Relaxed structures: amorphous SiO2/HfO2 with an oxide layer of 75% Ge and 25% Hg

Each slab has the added oxide between SiO2 below and HfO2 above. Learned potentials melted, quenched and relaxed it. DFT then relaxed only its middle, for up to 12 steps.

A slab (Ge6Hf24Hg2O110Si24), relaxed in r2SCAN:
166
Lattice="10.5 0 0 0 10.5 0 0 0 29" pbc="T T F"
O 7.008 1.477 5.3
O 7.602 4.289 5.333
O 7.91 9.407 5.385
O 3.692 1.853 5.5
O 3.615 4.779 5.601
O 8.846 6.849 5.558
O 2.352 7.379 5.676
O 5.194 10.15 5.704
O 0.074 8.82 5.908
Si 6.789 10.482 5.944
O 2.514 9.981 6.002
Si 7.038 2.917 6.07
Si 9.007 8.393 6.111
Si 7.943 5.652 6.205
Si 3.836 0.393 6.254
Si 3.943 3.288 6.255
Si 2.973 6.073 6.423
Si 1.629 8.667 6.396
O 6.534 6.389 6.518
O 5.534 3.272 6.61
O 8.116 2.613 7.236
O 1.665 5.462 7.174
O 4.109 6.675 7.429
O 2.869 3.189 7.484
O 8.678 5.124 7.569
O 6.96 10.434 7.565
O 8.649 8.45 7.709
O 0.127 3.354 7.788
Si 5.672 6.67 7.849
O 3.984 0.674 7.859
Si 1.584 4.051 7.952
O 1.655 8.47 8.023
Si 9.042 3.619 8.084
O 6.181 8.06 8.544
Si 7.398 9.168 8.485
O 5.913 5.393 8.817
O 10.399 6.587 9.384
Si 0.907 7.88 9.35
Si 3.798 0.709 9.498
O 1.862 4.483 9.549
O 8.88 3.208 9.629
O 10.438 9.064 9.806
O 7.972 9.818 9.845
O 2.354 1.263 10.023
O 3.905 9.668 10.012
O 4.917 1.605 10.332
Si 6.319 5.386 10.344
O 7.823 5.967 10.352
O 2.131 7.666 10.396
Si 9.407 6.158 10.616
Si 9.41 9.972 10.596
O 10.25 0.843 10.722
O 6.148 3.89 10.88
O 5.245 6.373 11.026
O 0.823 2.834 11.109
Si 9.67 3.226 11.057
Si 1.989 4.046 11.121
Si 2.947 8.897 11.081
Si 1.327 1 11.325
O 3.501 3.527 11.338
O 9.946 4.809 11.253
Si 4.977 2.882 11.358
O 1.851 9.921 11.671
O 9.478 7.276 11.752
O 6.589 8.374 12.005
O 8.763 2.676 12.226
Si 5.28 7.437 12.23
O 3.912 8.302 12.247
O 9.01 9.714 12.16
O 1.72 4.904 12.488
Ge 8.235 8.188 12.549
O 1.377 1.475 12.932
O 5.391 2.658 12.93
Hg 9.068 1.186 13.545
O 5.413 6.557 13.554
O 8.206 7.658 14.143
Ge 1.177 5.124 14.161
Si 6.055 2.902 14.384
Hg 1.444 0.297 14.549
O 9.922 4.958 14.482
O 1.656 6.741 14.531
O 7.204 4.184 14.559
O 6.702 1.529 14.833
Hf 5.725 5.714 15.232
O 8.751 10.376 15.159
O 1.896 3.924 15.253
O 5.018 3.529 15.485
Ge 8.785 4.172 15.55
O 4.175 9.275 15.557
Hf 2.656 7.99 15.721
O 9.048 2.494 15.803
Hf 8.034 8.469 15.918
O 4.143 6.453 16.029
Ge 7.816 1.132 16.22
O 1.391 9.601 16.154
O 6.789 6.931 16.251
O 9.945 7.938 16.436
O 6.701 10.031 16.49
Ge 1.954 3.995 17.029
Ge 5.02 9.818 16.984
O 8.578 5.011 17.12
O 4.233 0.829 17.509
O 8.956 0.65 17.577
O 6.808 2.026 17.571
Hf 4.9 2.92 17.622
O 3.517 4.532 17.622
O 0.816 5.173 17.559
O 2.73 7.613 17.613
O 1.96 2.399 17.726
O 5.952 4.612 17.937
Hf 9.942 6.501 17.863
Hf 10.204 9.59 17.968
Hf 4.571 6.352 18.148
O 8.303 8.329 18.063
O 5.232 8.415 18.078
O 0.429 7.897 18.946
O 1.339 10.287 18.853
Hf 2.814 1.171 19.153
Hf 7.556 4.839 19.236
Hf 7.856 1.142 19.272
Hf 2.336 8.408 19.387
Hf 6.907 8.45 19.447
O 6.404 10.342 19.446
O 4.183 2.658 19.517
O 6.258 6.51 19.462
O 8.976 6.171 19.613
O 8.464 3.072 19.69
O 3.545 6.723 19.785
O 3.645 9.94 19.795
O 9.136 10.097 19.781
O 2.484 1.278 21.4
O 7.734 1.261 21.399
O 2.485 4.772 21.393
O 7.734 4.762 21.394
O 2.484 8.281 21.397
O 7.734 8.265 21.397
O 5.014 1.27 21.593
O 10.264 1.272 21.595
O 5.013 4.769 21.589
O 10.263 4.769 21.595
O 5.013 8.273 21.591
O 10.261 8.274 21.597
Hf 3.898 3.02 21.878
Hf 9.149 3.019 21.881
Hf 3.902 6.521 21.875
Hf 9.151 6.518 21.88
Hf 3.897 10.022 21.882
Hf 9.147 10.021 21.884
Hf 1.234 1.274 22.987
Hf 6.483 1.264 22.984
Hf 1.239 4.772 22.982
Hf 6.486 4.764 22.979
Hf 1.236 8.275 22.983
Hf 6.485 8.265 22.982
O 2.535 6.524 23.347
O 0.089 3.024 23.411
O 2.532 3.027 23.355
O 5.337 3.018 23.406
O 7.779 3.013 23.352
O 0.094 6.524 23.406
O 5.341 6.518 23.403
O 7.783 6.509 23.352
O 0.087 10.026 23.413
O 2.53 10.026 23.357
O 5.336 10.017 23.41
O 7.778 10.01 23.358

A slab (Ge6Hf24Hg2O110Si24), relaxed in r2SCAN:
166
Lattice="10.5 0 0 0 10.5 0 0 0 29" pbc="T T F"
O 0.666 5.363 5.107
O 9.705 2.914 5.189
O 4.953 0.424 5.548
O 2.442 7.147 5.477
O 10.183 0.298 5.616
O 7.594 1.298 5.627
O 0.193 8.203 5.713
O 2.316 9.972 5.714
Si 10.303 4.247 5.923
Si 0.956 6.766 5.931
Si 9.18 1.547 5.966
O 4.221 5.457 5.955
O 5.508 2.968 6.083
Si 6.073 1.426 6.23
O 6.653 5.391 6.221
O 4.506 8.368 6.176
Si 0.749 9.684 6.179
Si 3.874 9.891 6.25
O 9.153 5.271 6.381
Si 3.725 6.947 6.413
Si 5.353 4.503 6.6
O 0.578 3.699 7.244
Si 7.882 5.614 7.226
O 0.909 6.389 7.53
O 9.308 1.839 7.564
O 6.154 0.969 7.795
O 0.769 9.697 7.813
O 3.804 10.355 7.815
O 7.91 7.113 7.877
O 3.369 6.848 8.009
O 5.13 4.514 8.221
Si 10.492 2.656 8.339
O 7.689 4.542 8.447
O 1.204 1.643 8.717
Si 2.011 6.292 8.715
Si 4.909 0.551 8.764
Si 0.983 0.087 9.14
Si 6.316 4.749 9.306
O 2.256 4.823 9.43
O 4.39 1.923 9.457
Si 7.737 7.177 9.492
O 9.882 3.351 9.661
O 6.402 6.282 9.857
O 1.52 7.234 9.938
O 5.286 10.084 10.006
O 10.145 0.074 10.073
O 9.043 6.445 10.127
O 2.192 10.092 10.1
O 7.656 8.636 10.178
O 6.162 3.689 10.49
Si 4.957 2.655 10.791
Si 2.426 4.39 11.01
Si 10.034 3.4 11.275
O 3.7 3.477 11.373
O 1.116 3.609 11.553
Si 1.617 7.039 11.553
Si 5.246 10.439 11.6
Si 10.008 0.413 11.66
Si 9.207 6.261 11.731
Si 2.282 9.903 11.72
O 5.616 1.527 11.766
Si 7.746 8.819 11.807
O 9.572 1.968 11.898
O 2.566 5.767 11.851
O 9.179 4.627 11.957
O 0.158 6.777 12.183
O 2.234 8.365 12.176
O 8.879 9.903 12.227
O 3.741 10.389 12.196
O 0.977 0.168 12.341
O 6.308 9.425 12.306
O 8.102 7.311 12.373
O 6.776 4.936 13.614
O 4.192 6.23 14.37
Hg 7.721 3.484 14.629
O 0.978 2.202 14.817
Ge 5.728 5.653 14.782
O 4.356 8.903 15.039
O 1.514 7.623 15.096
O 9.305 7.819 15.115
O 7.041 10.198 15.162
O 6.601 7.255 15.423
Hg 1.818 3.86 15.573
O 8.655 2.103 15.678
Ge 5.909 8.975 15.683
Hf 3.224 7.345 15.761
Ge 0.723 0.986 16.03
O 1.777 10.072 16.125
O 9.761 10.402 16.11
Ge 8.116 0.572 16.246
O 5.746 4.706 16.225
Ge 8.243 7.021 16.194
Hf 0.233 8.388 16.389
O 2.661 5.412 16.526
O 8.616 5.365 16.462
O 5.888 8.915 17.421
O 1.166 1.516 17.648
O 8.422 8.089 17.598
O 0.303 6.768 17.687
O 3.223 8.256 17.686
O 7.353 0.641 17.852
O 4.064 3.39 18.118
O 7.729 3.467 18.127
Hf 5.927 4.529 18.216
Hf 2.304 10.231 18.24
O 4.282 0.448 18.25
O 0.639 4.058 18.256
O 0.566 9.258 18.259
Hf 9.294 4.998 18.397
Hf 2.588 4.881 18.518
Ge 5.887 10.251 18.608
O 4.469 5.934 18.689
O 7.199 5.964 18.803
O 9.524 1.217 19.508
Hf 3.897 7.632 19.528
Hf 7.823 2.154 19.637
Hf 0.614 2.371 19.558
Hf 0.523 7.727 19.552
Hf 7.842 7.697 19.565
Hf 4.137 2.129 19.679
O 2.222 6.449 19.729
O 2.311 1.133 19.774
O 9.447 6.4 19.831
O 6.028 1.015 19.899
O 5.874 8.81 19.879
O 2.423 8.993 20.037
O 2.461 3.619 20.115
O 5.827 3.564 20.06
O 9.356 3.682 20.091
O 9.343 8.892 20.134
O 0.63 2.493 21.733
O 4.133 2.49 21.728
O 7.631 2.494 21.727
O 0.639 7.744 21.714
O 4.133 7.742 21.725
O 7.632 7.744 21.718
O 0.638 5.018 21.917
O 4.136 5.018 21.918
O 7.636 5.022 21.916
O 0.636 10.273 21.911
O 4.137 10.269 21.924
O 7.634 10.272 21.919
Hf 2.386 3.903 22.211
Hf 5.886 3.904 22.207
Hf 9.384 3.906 22.212
Hf 2.385 9.155 22.203
Hf 5.886 9.156 22.209
Hf 9.385 9.159 22.197
Hf 0.635 1.238 23.312
Hf 4.136 1.241 23.313
Hf 7.636 1.243 23.311
Hf 0.638 6.495 23.301
Hf 4.137 6.489 23.308
Hf 7.637 6.494 23.303
O 2.382 0.092 23.732
O 5.888 0.093 23.739
O 9.388 0.095 23.729
O 2.385 2.535 23.687
O 5.883 2.535 23.682
O 9.379 2.539 23.689
O 2.388 5.345 23.733
O 5.887 5.343 23.731
O 9.387 5.349 23.731
O 2.38 7.787 23.678
O 5.889 7.784 23.681
O 9.387 7.79 23.668

A slab (Ge6Hf24Hg2O110Si24), relaxed in r2SCAN:
166
Lattice="10.5 0 0 0 10.5 0 0 0 29" pbc="T T F"
O 9.567 7.525 5.026
O 6.724 8.22 5.004
O 1.742 6.793 5.481
O 4.538 7.1 5.525
Si 8.147 7.855 5.793
Si 5.357 8.448 5.942
Si 0.199 6.823 6.004
O 7.968 3.675 6.174
O 10.166 5.298 6.253
Si 3.17 6.574 6.253
O 4.016 9.436 6.285
O 6.979 1.038 6.466
O 5.403 3.307 6.454
O 3.407 5.007 6.505
O 7.877 6.436 6.638
O 8.493 9.266 6.575
Si 6.842 2.643 6.802
Si 8.683 5.002 6.859
O 6.141 8.973 7.299
Si 7.304 10.127 7.287
Si 4.506 4.257 7.421
O 0.11 7.643 7.406
O 3.148 7.397 7.658
Si 3.329 9.028 7.733
O 1.824 9.548 7.982
O 5.345 5.358 8.334
O 6.963 2.756 8.412
O 3.683 3.305 8.432
O 8.854 4.557 8.433
Si 0.592 8.653 8.569
O 7.638 0.006 8.814
O 4.172 9.455 9.049
O 9.391 1.949 9.059
O 10.077 9.801 9.053
Si 8.365 3.192 9.155
Si 9.048 0.412 9.512
O 1.935 5.297 9.601
Si 3.055 4.109 9.777
O 0.677 7.677 9.829
Si 5.473 5.711 9.93
O 5.499 7.321 9.976
Si 4.323 8.391 10.284
Si 1.676 6.638 10.53
O 4.254 4.867 10.583
O 3.034 7.495 10.615
O 2.461 3.028 10.761
O 8.326 3.312 10.758
O 6.736 5.229 10.797
O 8.999 0.293 11.156
O 0.723 1.548 11.597
O 4.621 9.22 11.62
Si 7.723 4.408 11.781
O 1.073 6.314 11.986
Si 1.677 2.73 12.133
Si 10.276 0.415 12.173
O 8.66 5.391 12.625
O 0.647 9.615 12.69
O 0.735 3.877 12.785
O 4.884 6.864 13.004
Si 5.092 8.532 13.039
Hg 6.88 1.255 13.141
O 7.269 3.452 13.097
O 6.662 9.12 13.056
O 2.814 2.224 13.172
Si 0.97 5.418 13.344
O 9.832 0.771 13.716
O 2.464 5.331 13.946
Ge 4.098 5.826 14.243
O 4.187 9.223 14.194
Hg 8.185 8.931 14.29
Si 0.425 10.071 14.291
O 4.688 4.186 14.379
O 10.397 5.839 14.519
Ge 3.718 2.721 14.57
Hf 8.462 4.794 14.591
O 5.237 1.682 14.719
O 1.776 0.077 15.024
O 7.544 6.473 15.101
O 1.902 7.782 15.105
O 10.05 8.986 15.117
Ge 3.484 8.319 15.533
O 9.513 3.507 15.661
O 4.384 6.765 15.679
O 7.825 1.442 15.78
Ge 6.336 2.354 16.007
O 2.717 2.508 16.005
O 6.92 4.023 16.068
O 10.408 1.146 16.32
Hf 0.437 7.294 16.37
Ge 1.661 1.143 16.455
Si 9.169 2.159 16.47
O 6.447 8.688 16.64
Ge 7.327 7.199 16.68
O 3.526 9.307 16.89
O 9.015 7.608 17.073
O 5.512 2.382 17.507
O 0.98 5.957 17.62
O 0.815 8.769 17.774
O 6.825 6.194 17.969
O 1.836 0.753 18.145
O 8.931 2.349 18.086
Hf 6.301 4.186 18.309
O 8.017 10.391 18.3
O 4.533 4.948 18.395
O 4.553 0.145 18.642
Hf 6.157 9.369 18.554
O 8.419 4.564 18.69
Hf 9.509 8.96 18.794
Hf 2.84 9.228 18.768
O 0.755 3.53 18.873
Si 9.665 3.599 19.242
O 4.757 8.107 19.191
O 7.634 8.161 19.434
O 2.475 7.384 19.512
Hf 1.108 5.879 19.611
O 6.521 2.597 19.797
O 9.992 7.286 19.768
Hf 8.11 1.173 19.874
Hf 4.329 6.24 19.851
Hf 8.144 6.276 19.881
Hf 4.78 1.53 19.989
Hf 1.329 1.676 19.986
O 3.058 2.47 20.125
O 6.296 5.329 20.328
O 9.813 10.326 20.257
O 6.39 0.016 20.397
O 9.675 2.41 20.397
O 9.863 4.93 20.421
O 2.564 10.36 20.408
O 2.775 5.083 20.451
O 1.063 1.04 22.031
O 4.574 1.041 22.028
O 8.068 1.047 22.028
O 1.071 6.29 22.023
O 4.566 6.292 22.025
O 8.067 6.295 22.023
O 1.069 3.76 22.219
O 4.567 3.763 22.215
O 8.067 3.767 22.223
O 1.066 9.012 22.22
O 4.567 9.014 22.225
O 8.066 9.018 22.219
Hf 2.818 4.878 22.506
Hf 6.316 4.881 22.506
Hf 9.819 4.879 22.506
Hf 2.817 10.127 22.511
Hf 6.317 10.133 22.513
Hf 9.816 10.132 22.512
Hf 1.067 2.293 23.614
Hf 4.568 2.295 23.61
Hf 8.067 2.294 23.614
Hf 1.066 7.54 23.609
Hf 4.566 7.542 23.612
Hf 8.066 7.545 23.608
O 2.819 0.998 23.98
O 6.321 1 23.988
O 9.814 0.999 23.989
O 2.818 3.44 24.036
O 6.315 3.443 24.035
O 9.818 3.442 24.037
O 2.817 6.246 23.981
O 6.316 6.249 23.98
O 9.819 6.248 23.977
O 2.814 8.688 24.039
O 6.317 8.691 24.038
O 9.815 8.69 24.036

A slab (Ge6Hf24Hg2O110Si24), relaxed in r2SCAN:
166
Lattice="10.5 0 0 0 10.5 0 0 0 29" pbc="T T F"
O 8.241 4.316 5.096
O 5.349 4.508 5.228
O 0.232 5.026 5.215
O 10.277 2.437 5.617
O 2.716 5.594 5.629
O 0.695 7.567 5.685
Si 9.689 3.949 5.801
Si 6.854 4.629 5.91
O 0.072 10.287 5.864
Si 1.188 6.043 6.032
O 2.595 9.152 6.044
O 8.18 1.117 6.057
Si 3.985 4.705 6.154
O 5.634 1.477 6.277
Si 9.772 1.103 6.415
O 3.477 3.138 6.392
O 6.851 6.189 6.42
Si 0.996 9.025 6.352
O 5.046 8.304 6.857
Si 7.044 1.832 6.972
Si 4.295 1.884 7.089
O 6.988 3.467 7.062
Si 3.743 9.258 7.193
O 3.729 0.395 7.407
O 9.613 4.097 7.428
O 4.532 5.652 7.404
Si 5.669 6.847 7.359
O 0.929 5.877 7.643
O 0.747 9.041 7.962
O 9.845 1.242 8.067
O 7.288 1.22 8.468
O 4.702 2.615 8.474
Si 10.188 5.199 8.467
O 3.22 8.6 8.586
O 8.946 6.193 8.751
O 6.398 7.083 8.784
Si 8.692 1.501 9.203
Si 1.722 8.627 9.181
O 2.586 3.804 9.624
Si 7.662 6.522 9.657
Si 3.833 2.791 9.86
O 8.78 2.959 9.945
O 0.226 4.657 9.905
O 1.144 7.376 9.995
O 3.173 1.36 10.226
O 8.669 0.401 10.353
O 1.869 9.648 10.367
O 7.334 5.132 10.47
O 8.067 7.669 10.706
Si 1.574 4.348 10.763
Si 2.072 0.552 11.042
O 0.563 1.098 11.013
Si 7.965 3.762 11.096
O 4.503 3.358 11.199
O 2.071 5.667 11.544
Si 9.693 0.409 11.58
O 6.864 2.749 11.633
Si 1.236 7.037 11.593
Si 8.958 7.912 12.05
O 9.732 9.333 11.956
O 1.434 3.361 12.069
O 10.213 6.854 12.118
Si 5.532 3.185 12.461
O 8.691 4.233 12.512
O 2.601 0.217 12.551
O 2.117 7.957 12.595
O 9.352 1.314 12.844
Hg 6.681 6.233 13.245
O 5.601 4.574 13.281
O 7.966 7.756 13.309
O 5.289 1.949 13.467
Ge 2.015 9.391 13.552
Si 1.417 3.556 13.695
Si 9.039 4.056 14.066
O 0.1 4.357 14.19
O 2.671 4.427 14.27
O 0.477 9.654 14.251
Hg 3.511 1.737 14.373
O 1.395 2.084 14.401
Hf 9.846 0.683 14.679
O 8.704 2.62 14.929
O 3.066 9.536 14.97
O 8.12 10.296 15.008
O 8.259 4.923 15.271
O 3.227 6.962 15.485
Ge 3.043 5.25 15.781
O 5.427 0.764 16.235
Ge 6.885 10.249 16.162
O 4.582 4.705 16.339
Ge 2.729 8.422 16.302
Ge 8.156 3.52 16.396
O 10.466 1.079 16.514
O 6.406 8.648 16.604
O 1.695 4.962 16.908
O 1.126 8.225 16.907
O 6.658 3.267 17.217
O 7.53 0.597 17.661
O 9.313 3.353 17.721
O 3.684 9.014 17.696
Hf 5.633 1.496 18.073
Hf 5.43 4.791 18.155
O 6.8 6.336 18.151
O 4.232 6.47 18.234
O 4.275 2.993 18.306
Hf 0.377 4.63 18.307
O 9.832 6.409 18.322
Hf 5.62 8.075 18.292
Hf 0.005 1.145 18.374
Hf 0.234 8.361 18.682
O 9.413 9.857 18.658
O 1.24 2.7 18.826
O 1.449 10.366 18.9
O 5.535 10.145 19.008
O 7.194 8.294 19.637
Hf 3.244 9.801 19.616
Hf 7.702 10.274 19.645
O 7.062 4.47 19.717
O 1.756 4.962 19.741
Hf 8.239 6.404 19.657
O 6.847 1.781 19.801
Hf 2.954 3.09 19.783
Hf 3.069 6.467 19.844
O 1.874 8.056 19.776
O 9.278 1.534 20.099
Ge 8.126 3.085 20.056
O 3.771 1.218 20.154
O 9.483 4.481 20.187
O 4.289 4.712 20.204
O 9.611 7.889 20.333
O 4.377 8.134 20.251
O 3.045 2.948 21.877
O 8.295 2.941 21.878
O 3.044 6.443 21.877
O 8.294 6.445 21.877
O 3.043 9.941 21.876
O 8.293 9.944 21.878
O 0.325 2.942 22.073
O 5.573 2.943 22.075
O 0.323 6.438 22.074
O 5.573 6.444 22.072
O 0.321 9.941 22.074
O 5.574 9.944 22.074
Hf 4.461 1.192 22.358
Hf 9.71 1.193 22.36
Hf 4.459 4.694 22.36
Hf 9.71 4.69 22.36
Hf 4.459 8.194 22.359
Hf 9.709 8.19 22.359
Hf 1.797 2.942 23.463
Hf 7.047 2.942 23.464
Hf 1.797 6.44 23.463
Hf 7.045 6.443 23.462
Hf 1.796 9.94 23.461
Hf 7.047 9.943 23.465
O 3.093 1.194 23.829
O 8.344 1.196 23.835
O 3.093 4.696 23.836
O 8.341 4.693 23.832
O 3.094 8.192 23.834
O 8.345 8.193 23.836
O 0.652 1.192 23.886
O 5.901 1.192 23.889
O 0.65 4.69 23.89
O 5.9 4.694 23.887
O 0.652 8.191 23.884
O 5.902 8.195 23.886

A slab (Ge6Hf24Hg2O110Si24), relaxed in r2SCAN:
166
Lattice="10.5 0 0 0 10.5 0 0 0 29" pbc="T T F"
O 6.974 1.133 5.186
O 1.548 0.157 5.41
O 4.211 0.313 5.366
O 9.504 0.503 5.376
O 8.792 3.213 5.375
Si 8.408 1.641 5.774
O 10.424 8.464 5.903
Si 5.689 0.572 6.036
O 9.564 5.928 6.024
Si 2.854 0.858 6.082
Si 0.152 10.073 6.069
O 3.076 2.492 6.157
Si 8.686 4.574 6.321
O 7.142 5.053 6.302
O 6.045 9.573 6.53
Si 9.586 7.378 6.801
O 4.683 4.481 6.919
O 8.088 7.968 6.9
O 5.433 1.809 7.073
Si 4.251 2.934 7.218
O 8.391 1.663 7.409
Si 5.97 5.375 7.366
O 5.741 6.997 7.445
Si 6.633 8.383 7.443
O 2.651 0.529 7.692
O 0.504 2.255 7.747
O 0.215 10.229 7.705
O 9.149 4.119 7.814
Si 9.465 2.589 8.211
Si 1.196 0.878 8.326
O 10.138 7.206 8.334
O 3.826 2.789 8.758
O 6.43 4.784 8.802
O 6.766 9.087 8.885
O 9.627 2.483 9.786
O 1.718 0.556 9.894
Si 10.016 7.737 9.864
O 1.095 8.032 10.201
Si 5.801 9.03 10.25
O 4.252 9.606 10.187
Si 3.739 2.917 10.335
Si 6.355 4.258 10.323
O 9.136 9.012 10.396
O 7.196 2.899 10.474
O 5.851 7.473 10.722
Si 3.084 0.151 10.79
O 2.325 3.482 10.84
O 4.848 3.979 10.762
O 9.472 6.489 10.784
O 3.972 1.487 11.013
Si 8.616 2.411 11.031
O 8.603 0.894 11.415
O 6.904 5.254 11.442
O 6.705 9.761 11.37
O 1.309 5.705 11.503
Si 1.578 7.312 11.548
Si 8.318 9.847 11.557
O 3.139 7.484 11.85
Si 6.458 6.688 12.012
Si 2.1 4.441 12.113
O 9.174 3.285 12.281
O 2.588 10.197 12.295
Ge 9.495 6.647 12.554
O 0.491 7.809 12.702
O 3.439 5.011 12.812
O 7.817 7.16 12.76
O 0.32 1.08 13.024
Si 3.712 6.589 13.105
O 8.787 9.494 13.053
O 5.312 6.741 13.155
O 1.354 3.639 13.279
Ge 10.392 2.723 13.404
Ge 1.667 0.184 13.719
O 10.168 5.803 13.906
O 2.84 7.045 14.363
Si 8.4 9.345 14.624
O 1.187 9.364 14.752
Hf 0.885 7.24 14.909
O 6.834 9.393 14.883
O 1.972 1.323 15.121
O 9.944 3.034 15.055
O 8.939 7.79 15.061
O 7.786 4.968 15.383
O 4.063 10.184 15.437
O 9.271 10.332 15.526
O 7.447 2.182 15.555
O 6.122 7.018 15.78
O 4.755 2.198 15.911
Ge 7.833 6.636 15.897
Ge 8.517 3.495 16.026
Ge 3.361 1.081 16.296
O 1.464 5.821 16.257
Hf 5.424 9.027 16.253
Hg 1.216 3.644 16.479
Si 6.198 1.844 16.579
Hg 4.623 5.628 16.606
Hf 0.408 10.346 16.649
O 0.61 8.09 16.873
O 6.073 0.354 17.216
O 3.773 7.82 17.154
O 2.401 10.454 17.446
O 2.817 2.499 17.505
O 9.343 4.042 17.47
O 8.382 6.919 17.543
O 10.428 1.58 17.575
O 6.601 2.89 17.739
Hf 2.168 6.96 17.914
O 6.468 8.594 17.975
O 3.074 5.206 18.402
O 10.059 9.785 18.404
O 5.82 5.427 18.513
Hf 9.809 7.85 18.654
O 0.365 6.148 18.913
Hf 2.989 3.469 19.24
Hf 6.67 7.043 19.267
Hf 9.855 1.08 19.425
Hf 6.679 3.865 19.413
Hf 9.838 4.513 19.407
Hf 6.257 10.074 19.38
O 4.481 0.416 19.481
O 1.654 8.246 19.503
Hf 2.694 10.064 19.48
O 7.969 0.454 19.554
O 8.071 5.444 19.736
O 1.058 3.328 19.814
O 8.551 2.903 19.895
O 4.835 3.141 19.93
O 8.28 8.138 19.933
O 1.286 0.71 20.024
O 5.112 8.168 19.975
O 3.04 4.292 21.546
O 6.551 4.29 21.549
O 10.048 4.292 21.549
O 3.043 9.539 21.541
O 6.552 9.539 21.543
O 10.046 9.54 21.542
O 3.042 1.763 21.741
O 6.548 1.762 21.738
O 10.044 1.763 21.744
O 3.046 7.012 21.742
O 6.544 7.01 21.738
O 10.043 7.011 21.742
Hf 1.294 2.879 22.033
Hf 4.795 2.876 22.025
Hf 8.296 2.88 22.03
Hf 1.294 8.126 22.023
Hf 4.796 8.126 22.026
Hf 8.295 8.128 22.024
Hf 3.043 0.287 23.128
Hf 6.547 0.291 23.128
Hf 10.044 0.288 23.129
Hf 3.043 5.54 23.133
Hf 6.544 5.542 23.132
Hf 10.044 5.541 23.135
O 1.296 4.244 23.509
O 4.791 4.245 23.497
O 8.299 4.246 23.507
O 1.297 9.491 23.498
O 4.796 9.494 23.497
O 8.298 9.494 23.499
O 1.293 1.434 23.559
O 4.795 1.435 23.551
O 8.294 1.437 23.558
O 1.293 6.688 23.556
O 4.796 6.688 23.559
O 8.291 6.689 23.556
